Relaxed surfaces of Sc7Zr11B34HgBi (P3m1)

Miller indices refer to the conventional cell with roughly a = 3.2 Å, c = 68.1 Å. A slab's termination, or an adsorbate's site, needn't be the most stable one. Unless it was free, the lattice is the bulk crystal's, which may come from another functional.

A (10-15) slab (136 B, 4 Bi, 4 Hg, 28 Sc and 44 Zr atoms), relaxed in r2SCAN with the first 117 atoms held:
216
Lattice="3.1693 0 0 1.5847 69.4314 0 0 0 29.2728" pbc="T T F"
Sc 1.585 60.788 11.721
B 1.585 51.83 11.781
B 3.169 1.255 11.85
Sc 1.585 6.651 12.005
B 1.585 15.712 11.965
Zr 3.169 21.09 12.116
B 3.169 30.105 12.067
B 3.169 12.046 12.159
Zr 1.585 35.499 12.222
B 1.585 44.542 12.178
B 1.585 26.484 12.27
Sc 3.169 49.925 12.33
B 3.169 58.988 12.291
B 3.169 40.877 12.373
B 1.585 55.311 12.483
B 3.169 4.756 12.556
B 1.585 1.059 12.744
Zr 1.585 10.137 12.708
B 1.585 19.153 12.659
Zr 3.169 24.547 12.813
B 3.169 33.59 12.77
B 3.169 15.531 12.862
Sc 1.585 38.975 12.923
B 1.585 48.028 12.881
B 1.585 29.924 12.964
Zr 3.169 53.402 13.031
B 3.169 44.361 13.075
Hg 3.169 62.97 13.094
B 1.585 58.816 13.19
B 3.169 8.2 13.25
Sc 1.585 68.69 13.314
Zr 1.585 13.594 13.405
B 1.585 22.637 13.361
B 1.585 4.573 13.452
Sc 3.169 28.023 13.514
B 3.169 37.074 13.473
B 3.169 18.972 13.556
Zr 1.585 42.452 13.623
B 1.585 51.468 13.575
B 1.585 33.409 13.667
Zr 3.169 56.867 13.73
Bi 3.169 65.981 13.701
B 3.169 47.846 13.778
Zr 3.169 2.636 13.995
B 3.169 11.684 13.953
B 1.585 8.019 14.147
Sc 1.585 17.069 14.105
B 1.585 26.122 14.064
Zr 3.169 31.499 14.215
B 3.169 40.515 14.166
B 3.169 22.456 14.258
Zr 1.585 45.91 14.321
B 1.585 54.948 14.277
B 1.585 36.893 14.369
Sc 3.169 60.245 14.411
B 1.585 0.713 14.541
B 3.169 51.287 14.472
Sc 3.169 6.109 14.695
B 3.169 15.169 14.656
B 1.585 11.503 14.85
Zr 1.585 20.547 14.807
B 1.585 29.562 14.758
Zr 3.169 34.957 14.912
B 3.169 43.999 14.869
B 3.169 25.941 14.961
Sc 1.585 49.383 15.021
B 1.585 58.446 14.982
B 1.585 40.334 15.063
B 1.585 4.214 15.247
B 3.169 54.769 15.174
B 3.169 18.61 15.349
B 3.169 0.516 15.434
Zr 3.169 9.595 15.398
Zr 1.585 24.004 15.504
B 1.585 33.047 15.46
B 1.585 14.989 15.553
Sc 3.169 38.433 15.613
B 3.169 47.485 15.572
B 3.169 29.382 15.655
Zr 1.585 52.859 15.722
B 1.585 43.818 15.766
Hg 1.585 62.427 15.785
B 1.585 7.657 15.941
B 3.169 58.273 15.88
Sc 3.169 68.147 16.005
B 3.169 4.031 16.143
Zr 3.169 13.051 16.095
B 3.169 22.095 16.052
B 1.585 18.429 16.246
Sc 1.585 27.481 16.205
B 1.585 36.532 16.163
Zr 3.169 41.909 16.314
B 3.169 50.926 16.265
B 3.169 32.866 16.357
Zr 1.585 56.324 16.421
Bi 1.585 65.438 16.392
B 1.585 47.304 16.468
B 1.585 11.141 16.643
Zr 1.585 2.093 16.686
B 3.169 7.477 16.838
Sc 3.169 16.527 16.796
B 3.169 25.58 16.755
B 1.585 21.914 16.949
Zr 1.585 30.957 16.906
B 1.585 39.973 16.857
Zr 3.169 45.367 17.011
B 3.169 54.406 16.967
B 3.169 36.351 17.06
Sc 1.585 59.703 17.102
B 3.169 0.17 17.231
B 1.585 50.745 17.162
B 1.585 14.627 17.346
Sc 1.585 5.566 17.386
B 3.169 29.02 17.448
B 3.169 10.961 17.54
Zr 3.169 20.005 17.497
B 1.585 43.457 17.559
B 1.585 49.014 7.882
B 3.169 48.916 8.333
B 3.169 38.07 8.47
B 3.169 12.618 8.883
B 1.585 37.973 8.919
Zr 1.585 46.881 8.967
B 1.585 27.111 9.062
Sc 3.169 7.076 9.367
B 1.585 12.503 9.373
B 3.169 27.016 9.514
Zr 3.169 35.925 9.537
B 3.169 16.225 9.646
B 3.169 45.156 9.615
Sc 1.585 50.511 9.696
B 1.585 59.398 9.944
B 1.585 5.397 10.022
Zr 3.169 10.575 10.045
B 1.585 16.136 10.126
Zr 1.585 24.975 10.134
B 1.585 34.195 10.181
B 3.169 48.55 10.191
Sc 3.169 39.575 10.289
B 1.585 44.877 10.349
Zr 1.585 53.904 10.433
B 3.169 59.301 10.432
B 1.585 8.68 10.598
Zr 3.169 14.108 10.695
B 3.169 5.098 10.754
B 3.169 23.243 10.771
B 1.585 37.604 10.774
Sc 1.585 28.619 10.875
B 3.169 33.917 10.923
B 3.169 52.029 10.927
Zr 3.169 43.011 10.968
B 1.585 48.367 11.074
Zr 1.585 57.348 11.059
B 1.585 12.18 11.25
Zr 1.585 3.1 11.287
B 3.169 26.652 11.375
B 3.169 8.529 11.457
Sc 3.169 17.685 11.484
B 1.585 22.962 11.514
B 1.585 41.067 11.524
Zr 1.585 32.057 11.555
B 3.169 55.447 11.603
B 3.169 37.414 11.657
Zr 3.169 46.459 11.674
B 1.585 25.388 17.602
Zr 1.585 34.398 17.572
Sc 3.169 48.772 17.644
B 3.169 57.919 17.684
B 3.169 39.804 17.753
B 3.169 3.583 17.949
B 1.585 54.266 17.876
Zr 1.585 9.115 18.056
B 1.585 18.089 18.06
B 3.169 69.394 18.124
B 3.169 14.42 18.2
Zr 3.169 23.445 18.163
B 3.169 32.537 18.205
B 1.585 28.846 18.343
Sc 1.585 37.837 18.252
B 3.169 43.207 18.338
Zr 3.169 52.337 18.431
Hg 3.169 61.881 18.515
B 1.585 57.784 18.555
B 1.585 3.292 18.73
B 3.169 7.17 18.707
Zr 1.585 12.542 18.69
Sc 1.585 67.525 18.685
B 1.585 21.587 18.794
Sc 3.169 26.878 18.836
B 3.169 17.9 18.944
B 1.585 32.258 18.947
Zr 1.585 41.487 18.99
B 1.585 50.316 19.004
Zr 3.169 55.851 19.075
B 1.585 7.072 19.19
Zr 3.169 1.58 19.389
Sc 1.585 15.942 19.433
B 3.169 21.31 19.537
B 3.169 50.227 19.487
Bi 3.169 64.831 19.531
Zr 3.169 30.523 19.584
B 3.169 39.443 19.612
B 1.585 53.94 19.751
Sc 3.169 59.182 19.802
B 3.169 69.029 19.905
B 1.585 39.348 20.064
Zr 1.585 19.578 20.18
B 1.585 28.479 20.2
B 3.169 53.826 20.244
B 3.169 28.382 20.651
B 1.585 68.772 20.651
B 3.169 17.534 20.801
B 1.585 17.437 21.251
Hg 1.585 61.392 21.397
Sc 3.169 67.364 21.654
Bi 1.585 64.755 22.639

A (10-14) slab (136 B, 4 Bi, 4 Hg, 28 Sc and 44 Zr atoms), relaxed in r2SCAN with the first 117 atoms held:
216
Lattice="3.1693 0 0 0 68.9414 0 0 0 29.3379" pbc="T T F"
Zr 0 47.001 11.731
B 1.585 41.604 11.787
B 0 2.123 11.905
B 0 59.553 11.902
B 1.585 20.054 12.018
B 1.585 9.278 12.133
Zr 0 14.674 12.077
B 0 37.993 12.131
B 0 27.218 12.247
Zr 1.585 32.597 12.188
B 1.585 55.886 12.237
Sc 0 50.499 12.295
B 1.585 45.113 12.353
Sc 1.585 0.346 12.546
B 0 5.662 12.476
Hg 0 63.563 12.549
Sc 0 18.174 12.641
B 1.585 23.563 12.584
B 1.585 12.787 12.699
Zr 1.585 36.08 12.749
B 0 41.459 12.69
B 0 30.683 12.806
B 1.585 59.416 12.807
B 1.585 48.624 12.919
Zr 0 54 12.86
B 0 9.132 13.036
Bi 0 66.595 13.038
Zr 1.585 3.747 13.094
B 1.585 27.072 13.15
Zr 0 21.677 13.206
B 1.585 16.297 13.265
Sc 1.585 39.58 13.314
B 0 44.967 13.256
B 0 34.193 13.372
Zr 0 57.49 13.423
B 1.585 52.089 13.478
B 0 12.641 13.602
B 0 1.847 13.714
Sc 1.585 7.245 13.658
B 1.585 30.537 13.709
B 1.585 19.762 13.824
Zr 0 25.158 13.768
B 0 48.478 13.823
B 0 37.702 13.938
Zr 1.585 43.081 13.879
B 1.585 55.594 14.044
Sc 0 60.892 13.972
Zr 1.585 10.755 14.225
B 0 16.151 14.168
B 0 5.373 14.283
Sc 0 28.659 14.333
B 1.585 34.047 14.275
B 1.585 23.272 14.39
Zr 1.585 46.564 14.441
B 0 51.943 14.382
B 0 41.167 14.497
B 1.585 1.685 14.615
B 1.585 59.116 14.612
B 0 19.617 14.727
B 0 8.841 14.843
Zr 1.585 14.236 14.786
B 1.585 37.556 14.841
Zr 0 32.16 14.897
B 0 55.449 14.947
B 1.585 26.781 14.956
Sc 1.585 50.062 15.005
B 0 44.676 15.063
B 1.585 5.225 15.186
B 0 23.126 15.293
Hg 1.585 63.126 15.259
Sc 0 68.85 15.255
B 0 12.35 15.409
Sc 1.585 17.737 15.351
B 1.585 41.021 15.4
B 1.585 30.246 15.515
Zr 0 35.642 15.459
B 0 58.979 15.516
B 0 48.187 15.629
Zr 1.585 53.563 15.569
B 1.585 8.695 15.746
Bi 1.585 66.158 15.748
Zr 0 3.31 15.804
Zr 1.585 21.24 15.916
B 0 26.635 15.86
B 0 15.86 15.975
Sc 0 39.143 16.024
B 1.585 44.53 15.966
B 1.585 33.755 16.081
Zr 1.585 57.053 16.132
B 0 51.652 16.188
B 1.585 12.204 16.312
B 1.585 1.41 16.424
Sc 0 6.808 16.368
B 0 30.1 16.418
B 0 19.325 16.534
Zr 1.585 24.721 16.478
B 1.585 48.041 16.532
B 1.585 37.265 16.648
Zr 0 42.644 16.588
Sc 1.585 60.455 16.681
B 0 55.157 16.753
Zr 0 10.318 16.934
B 1.585 15.714 16.878
B 1.585 4.936 16.993
Sc 1.585 28.222 17.042
B 0 33.61 16.985
B 0 22.835 17.1
B 1.585 51.506 17.091
B 1.585 40.73 17.206
Zr 0 46.127 17.15
B 0 1.248 17.325
B 0 58.679 17.322
B 1.585 19.179 17.437
Zr 0 13.799 17.496
B 1.585 8.404 17.552
Zr 1.585 31.723 17.607
B 0 37.119 17.551
B 1.585 49.428 7.884
B 1.585 17.104 8.229
Sc 1.585 8.03 8.327
B 0 49.345 8.336
B 0 17.023 8.697
Zr 1.585 11.575 8.889
B 0 38.495 8.9
Zr 1.585 47.325 9.032
B 0 6.388 9.057
Zr 1.585 15.058 9.392
B 1.585 38.418 9.356
B 0 9.716 9.471
Sc 1.585 50.991 9.645
B 1.585 59.903 9.559
B 0 45.618 9.743
B 1.585 6.108 9.78
B 1.585 27.588 9.92
B 0 13.171 10.001
Sc 1.585 18.661 9.984
B 0 59.819 10.043
Zr 0 36.404 10.056
B 0 49.045 10.203
Zr 1.585 54.407 10.244
B 1.585 9.575 10.33
Zr 0 4.145 10.382
B 0 27.507 10.387
B 1.585 45.371 10.497
B 0 16.734 10.556
Zr 1.585 22.083 10.59
Sc 0 40.073 10.654
Zr 1.585 57.878 10.736
B 1.585 34.696 10.76
B 0 52.553 10.816
B 1.585 13.05 10.88
Sc 0 7.712 11.019
B 1.585 2.434 11.107
Zr 1.585 25.544 11.086
B 1.585 48.894 11.094
B 0 20.226 11.156
B 1.585 38.127 11.23
Zr 0 43.535 11.197
Sc 1.585 61.377 11.276
B 1.585 16.579 11.446
B 0 55.993 11.353
Zr 0 11.19 11.529
B 0 34.446 11.513
B 1.585 5.78 11.583
B 0 23.669 11.698
Sc 1.585 29.151 11.675
B 1.585 52.405 11.688
B 0 26.355 17.637
Sc 0 49.553 17.65
B 1.585 55.052 17.667
B 0 4.632 17.783
B 1.585 44.279 17.825
Sc 0 17.226 17.997
B 1.585 22.728 18.011
Hg 0 62.692 18.008
Sc 1.585 68.35 17.972
B 0 8.328 18.104
Zr 1.585 35.19 18.139
B 0 40.597 18.108
B 1.585 11.936 18.214
B 0 29.837 18.244
B 1.585 58.588 18.202
Zr 0 53.146 18.296
Zr 1.585 2.942 18.514
B 1.585 26.227 18.504
Zr 0 20.827 18.643
B 0 44.027 18.578
B 0 11.827 18.717
Sc 1.585 38.651 18.683
B 0 33.356 18.841
Zr 0 56.68 18.802
B 1.585 51.149 18.948
Bi 0 65.694 18.93
B 0 0.975 19.114
Zr 0 24.369 19.142
B 1.585 29.685 19.136
B 1.585 18.827 19.292
Zr 1.585 42.321 19.282
B 0 51.079 19.434
Sc 0 60.031 19.391
B 1.585 33.11 19.595
B 1.585 54.798 19.554
Sc 0 27.748 19.689
B 0 18.757 19.775
B 1.585 0.758 19.872
B 1.585 22.48 19.899
B 0 40.306 19.981
B 0 54.702 20.051
Zr 0 31.41 20.307
B 0 22.387 20.394
B 1.585 40.228 20.437
Hg 1.585 62.278 20.907
Sc 0 68.348 20.947
B 1.585 29.39 21.004
B 0 29.306 21.456
Bi 1.585 65.786 22.023

A (01-14) slab (136 B, 4 Bi, 4 Hg, 28 Sc and 44 Zr atoms), relaxed in r2SCAN with the first 97 atoms held:
216
Lattice="3.1693 0 0 0 68.9414 0 0 0 28.2757" pbc="T T F"
Sc 0 31.282 11.737
B 0 7.993 11.786
Zr 1.585 13.378 11.845
B 1.585 36.669 11.794
B 0 18.774 11.901
B 1.585 58.217 12.025
Bi 1.585 0.131 12.128
B 0 40.325 12.132
Sc 0 63.515 12.098
B 1.585 22.385 12.245
Zr 1.585 45.704 12.191
B 0 51.101 12.247
Zr 0 27.781 12.301
B 0 4.454 12.357
Sc 1.585 9.867 12.411
B 1.585 33.16 12.361
B 0 15.264 12.467
B 1.585 54.711 12.591
Zr 0 60.112 12.647
Hg 1.585 66.04 12.617
B 0 36.815 12.698
B 1.585 18.92 12.804
Sc 1.585 42.203 12.755
B 0 47.59 12.813
Zr 0 24.299 12.863
B 1.585 29.695 12.919
Zr 1.585 6.37 12.975
B 0 11.755 13.033
B 1.585 51.246 13.15
Zr 0 56.622 13.21
B 0 33.306 13.264
Zr 1.585 38.702 13.32
B 1.585 62.03 13.264
B 1.585 15.409 13.37
Sc 0 20.797 13.428
B 0 44.081 13.379
Sc 1.585 2.968 13.524
B 1.585 26.186 13.486
B 0 8.287 13.593
B 1.585 47.736 13.716
B 0 29.841 13.823
Sc 0 53.121 13.774
B 1.585 58.508 13.832
B 1.585 11.901 13.936
Zr 1.585 35.22 13.882
B 0 40.616 13.938
Zr 0 17.296 13.993
B 1.585 22.676 14.052
B 0 4.761 14.161
B 0 62.184 14.166
B 1.585 44.227 14.282
Zr 0 49.624 14.338
B 0 26.331 14.389
Sc 1.585 31.719 14.446
B 1.585 55.003 14.397
B 1.585 8.43 14.496
B 0 37.107 14.504
Zr 0 13.815 14.554
B 1.585 19.211 14.611
B 0 58.655 14.735
Bi 0 0.568 14.838
B 1.585 40.762 14.841
Sc 1.585 63.952 14.807
Zr 0 46.141 14.9
B 0 22.822 14.955
Zr 1.585 28.218 15.011
B 1.585 51.538 14.956
B 1.585 4.891 15.067
Sc 0 10.304 15.121
B 0 33.597 15.07
B 1.585 15.701 15.177
B 0 55.149 15.301
Hg 0 66.477 15.327
B 1.585 37.252 15.407
Zr 1.585 60.549 15.356
B 0 19.357 15.514
Sc 0 42.64 15.465
B 1.585 48.027 15.523
Zr 1.585 24.736 15.573
B 0 30.132 15.629
Zr 0 6.807 15.685
B 1.585 12.192 15.743
B 0 51.683 15.86
Zr 1.585 57.059 15.919
B 1.585 33.743 15.973
Zr 0 39.139 16.03
B 0 62.467 15.974
B 0 15.847 16.08
Sc 1.585 21.234 16.138
B 1.585 44.518 16.089
Sc 0 3.405 16.233
B 0 26.623 16.195
B 1.585 8.724 16.302
B 0 48.173 16.426
B 1.585 30.278 16.532
Sc 1.585 53.558 16.484
B 0 58.945 16.542
B 1.585 28.892 7.887
B 0 28.963 8.354
Zr 1.585 34.379 8.559
B 0 39.87 8.891
B 0 3.985 9.106
Sc 1.585 30.928 9.066
Zr 0 12.957 9.198
B 0 36.052 9.187
B 1.585 39.929 9.358
Zr 0 45.309 9.548
B 1.585 4.054 9.583
B 1.585 18.45 9.56
Zr 1.585 27.311 9.633
B 0 32.771 9.702
Sc 0 9.465 9.807
B 1.585 14.653 9.814
B 1.585 50.78 9.904
B 0 18.51 10.031
B 1.585 36.317 9.958
Sc 0 41.878 10.097
Zr 1.585 23.861 10.249
B 0 29.27 10.211
B 1.585 46.992 10.165
Zr 0 5.996 10.303
B 1.585 11.323 10.361
B 0 50.841 10.372
B 0 14.916 10.591
B 1.585 32.906 10.567
Zr 0 38.203 10.583
Zr 1.585 56.269 10.586
B 1.585 43.697 10.711
Sc 0 2.489 10.824
Sc 1.585 20.453 10.768
B 0 25.714 10.802
B 1.585 7.893 10.917
B 0 47.252 10.949
B 0 61.639 10.879
B 1.585 29.397 11.105
Sc 1.585 52.79 11.105
B 0 11.485 11.226
Zr 0 34.768 11.237
B 1.585 40.199 11.233
B 0 57.95 11.215
Zr 1.585 16.791 11.254
B 0 22.282 11.377
B 1.585 61.712 11.38
B 1.585 4.316 11.454
B 0 43.84 11.579
Zr 1.585 49.125 11.602
B 1.585 25.873 11.678
B 0 54.613 11.722
B 0 12.355 16.637
Zr 1.585 17.746 16.632
Zr 0 35.723 16.616
B 1.585 41.003 16.641
B 0 23.086 16.771
B 1.585 5.172 16.866
B 1.585 62.661 16.865
B 0 44.643 16.988
Zr 1.585 50.07 16.98
B 1.585 26.795 17.097
Sc 0 32.076 17.107
B 0 55.432 17.117
B 0 8.827 17.198
Zr 1.585 14.338 17.27
B 0 19.597 17.3
B 1.585 37.592 17.273
B 1.585 59.125 17.438
B 0 41.145 17.509
Zr 1.585 46.635 17.637
B 0 51.923 17.648
Sc 0 64.433 17.561
B 1.585 23.204 17.667
Zr 0 28.699 17.668
B 0 5.263 17.751
Sc 1.585 10.71 17.784
B 1.585 34.015 17.847
Bi 1.585 1.055 17.878
B 0 16.203 17.914
B 1.585 55.569 18.01
Zr 0 61.04 18.008
B 0 37.852 18.055
Sc 1.585 42.964 18.124
Hg 1.585 66.919 18.133
B 1.585 19.731 18.163
Zr 1.585 7.164 18.339
Zr 0 25.169 18.293
B 0 34.076 18.32
B 0 48.521 18.26
B 0 12.672 18.505
B 1.585 52.06 18.511
B 1.585 16.467 18.684
Zr 1.585 39.535 18.673
Zr 0 57.565 18.659
B 1.585 62.894 18.706
Sc 0 21.539 18.803
B 0 44.913 18.863
Sc 1.585 3.914 19.037
B 1.585 12.715 18.992
B 1.585 27.134 18.97
B 1.585 48.786 19.031
B 0 9.065 19.084
Sc 0 53.88 19.141
Zr 0 18.13 19.315
B 1.585 44.972 19.33
B 1.585 59.457 19.281
B 1.585 23.463 19.537
B 0 27.196 19.469
B 1.585 9.169 19.554
B 0 63.068 19.571
Zr 0 50.455 19.66
B 1.585 55.833 19.881
B 0 23.551 20.014
B 0 59.722 20.043
B 0 55.889 20.346
Sc 1.585 64.813 20.286
Zr 1.585 61.393 20.694
Bi 0 1.917 20.914
Hg 0 67.43 21.007

A (10-17) slab (136 B, 4 Bi, 4 Hg, 28 Sc and 44 Zr atoms), relaxed in r2SCAN with the first 127 atoms held:
216
Lattice="3.1693 0 0 1.5847 70.7215 0 0 0 29.5544" pbc="T T F"
B 3.169 29.343 11.732
Hg 3.169 63.028 11.734
B 1.585 33.012 11.817
Sc 3.169 16.439 11.892
Zr 3.169 56.895 11.904
B 1.585 40.308 11.975
B 3.169 70.554 11.957
B 3.169 3.533 12.052
Sc 1.585 27.405 12.136
B 3.169 43.978 12.061
B 3.169 10.832 12.21
B 3.169 51.275 12.219
B 1.585 14.502 12.296
B 1.585 54.94 12.303
Sc 3.169 38.371 12.379
Sc 1.585 68.715 12.389
B 1.585 21.798 12.454
B 3.169 25.468 12.54
Zr 1.585 8.887 12.612
Sc 1.585 49.334 12.622
Bi 3.169 65.984 12.569
B 3.169 32.764 12.698
B 1.585 36.434 12.783
Sc 3.169 60.212 12.841
B 1.585 3.283 12.931
Zr 3.169 19.853 12.856
B 1.585 43.729 12.941
B 3.169 6.914 13.006
B 3.169 47.4 13.027
Zr 1.585 30.818 13.099
B 3.169 14.254 13.176
B 1.585 17.88 13.25
B 3.169 54.693 13.184
Zr 3.169 1.31 13.325
Zr 3.169 41.784 13.343
B 1.585 58.374 13.272
B 1.585 25.219 13.42
B 3.169 28.846 13.493
Zr 1.585 12.28 13.57
Zr 1.585 52.747 13.585
B 3.169 36.185 13.663
B 1.585 39.812 13.737
B 3.169 70.072 13.723
Zr 3.169 23.247 13.814
B 1.585 6.666 13.886
B 1.585 47.151 13.907
B 3.169 10.334 13.971
B 3.169 50.778 13.98
B 3.169 17.631 14.13
Zr 1.585 34.213 14.057
B 1.585 21.301 14.215
B 3.169 58.134 14.155
Sc 3.169 4.719 14.288
Zr 3.169 45.179 14.301
B 1.585 28.597 14.373
Hg 1.585 62.283 14.376
Sc 1.585 15.693 14.533
B 3.169 32.267 14.459
Zr 1.585 56.149 14.546
B 3.169 39.563 14.617
B 1.585 69.808 14.599
B 1.585 2.788 14.693
B 1.585 43.232 14.702
Sc 3.169 26.66 14.777
B 1.585 10.086 14.852
B 3.169 13.756 14.937
B 1.585 50.529 14.861
B 3.169 54.195 14.945
Sc 1.585 37.625 15.021
Sc 3.169 67.969 15.03
B 3.169 21.052 15.096
B 1.585 24.723 15.181
Bi 1.585 65.239 15.21
Zr 3.169 8.141 15.254
B 1.585 32.018 15.339
Sc 3.169 48.589 15.263
B 3.169 35.688 15.424
Zr 1.585 19.107 15.497
Sc 1.585 59.466 15.482
B 3.169 2.537 15.573
B 1.585 6.168 15.647
B 3.169 42.983 15.583
Zr 3.169 30.073 15.741
B 1.585 46.654 15.668
B 1.585 13.508 15.818
B 1.585 53.947 15.825
B 3.169 17.135 15.891
B 3.169 57.628 15.914
Zr 1.585 0.564 15.967
Zr 1.585 41.038 15.984
B 3.169 24.474 16.061
B 1.585 28.1 16.134
Zr 3.169 11.535 16.212
Zr 3.169 52.001 16.227
B 1.585 35.439 16.305
B 3.169 39.066 16.378
B 1.585 69.326 16.364
B 3.169 5.92 16.528
Zr 1.585 22.501 16.455
B 3.169 46.406 16.549
B 1.585 9.589 16.613
B 1.585 50.032 16.622
Zr 3.169 33.467 16.699
B 1.585 16.886 16.771
B 1.585 57.388 16.797
Sc 1.585 3.973 16.929
B 3.169 20.556 16.857
Zr 1.585 44.433 16.942
B 3.169 27.851 17.015
Hg 3.169 61.537 17.017
B 1.585 31.521 17.1
Sc 3.169 14.947 17.175
Zr 3.169 55.403 17.187
B 3.169 69.062 17.24
B 3.169 2.042 17.334
B 1.585 38.817 17.258
B 3.169 42.487 17.344
Sc 1.585 25.914 17.419
B 3.169 9.34 17.493
B 3.169 49.784 17.502
B 1.585 13.011 17.579
B 1.585 53.449 17.586
B 1.585 20.307 17.737
Sc 3.169 36.88 17.662
Sc 1.585 67.223 17.672
B 3.169 23.977 17.823
Bi 3.169 64.493 17.852
B 1.585 37.791 7.879
B 3.169 48.767 8.12
B 3.169 37.663 8.319
B 1.585 59.702 8.326
B 1.585 48.636 8.561
Zr 1.585 35.578 8.791
B 3.169 59.571 8.784
Zr 3.169 46.556 9.035
B 3.169 33.819 9.308
Zr 1.585 57.513 9.253
B 1.585 44.786 9.548
Sc 1.585 39.165 9.801
B 3.169 55.726 9.772
B 3.169 15.081 9.987
B 1.585 33.479 10.019
Sc 3.169 50.132 10.044
B 3.169 37.162 10.145
B 1.585 26.014 10.22
Sc 1.585 60.981 10.211
B 3.169 44.45 10.258
B 1.585 14.965 10.445
B 1.585 48.128 10.385
Zr 3.169 31.494 10.461
B 1.585 55.404 10.49
B 3.169 59.09 10.614
B 3.169 25.889 10.682
Zr 1.585 42.545 10.738
Zr 3.169 12.899 10.933
B 1.585 29.728 10.98
B 1.585 36.91 11.008
Zr 3.169 53.504 10.974
B 3.169 40.562 11.145
Zr 1.585 23.84 11.177
B 3.169 47.877 11.251
B 0 -0.001 11.427
B 1.585 51.528 11.387
B 1.585 11.137 11.457
Zr 3.169 34.968 11.458
B 1.585 58.846 11.491
Sc 1.585 5.333 11.669
B 3.169 22.096 11.704
Zr 1.585 45.929 11.701
Zr 1.585 7.395 17.856
B 3.169 31.153 17.867
Sc 1.585 47.8 17.852
Zr 3.169 18.358 18.098
B 1.585 42.183 18.097
Sc 3.169 58.718 18.128
B 1.585 1.782 18.21
B 3.169 5.452 18.321
B 3.169 53.147 18.344
B 3.169 12.759 18.409
Zr 1.585 29.358 18.382
B 1.585 16.409 18.546
Zr 1.585 70.508 18.541
Zr 3.169 40.423 18.622
B 1.585 23.742 18.666
Zr 1.585 10.782 18.814
B 3.169 27.35 18.798
Zr 1.585 51.374 18.86
B 3.169 68.594 19.036
Zr 3.169 21.747 19.071
B 1.585 38.355 19.109
B 1.585 5.201 19.186
B 3.169 8.884 19.284
B 3.169 49.292 19.332
B 3.169 16.156 19.412
B 1.585 19.837 19.54
B 1.585 26.991 19.498
Sc 3.169 3.172 19.6
B 3.169 38.237 19.567
Sc 1.585 14.154 19.752
B 1.585 49.164 19.776
Hg 1.585 60.803 19.844
B 1.585 1.202 19.946
B 1.585 68.298 19.861
B 1.585 8.552 19.997
Sc 3.169 25.245 20.007
B 3.169 19.5 20.251
Sc 3.169 66.478 20.406
Zr 3.169 6.812 20.523
B 3.169 0.835 20.689
Zr 1.585 17.731 20.762
B 1.585 4.751 21.033
Bi 1.585 63.865 21.11
B 3.169 15.65 21.236
Zr 3.169 69.867 21.17
B 3.169 4.628 21.487
B 1.585 15.519 21.677
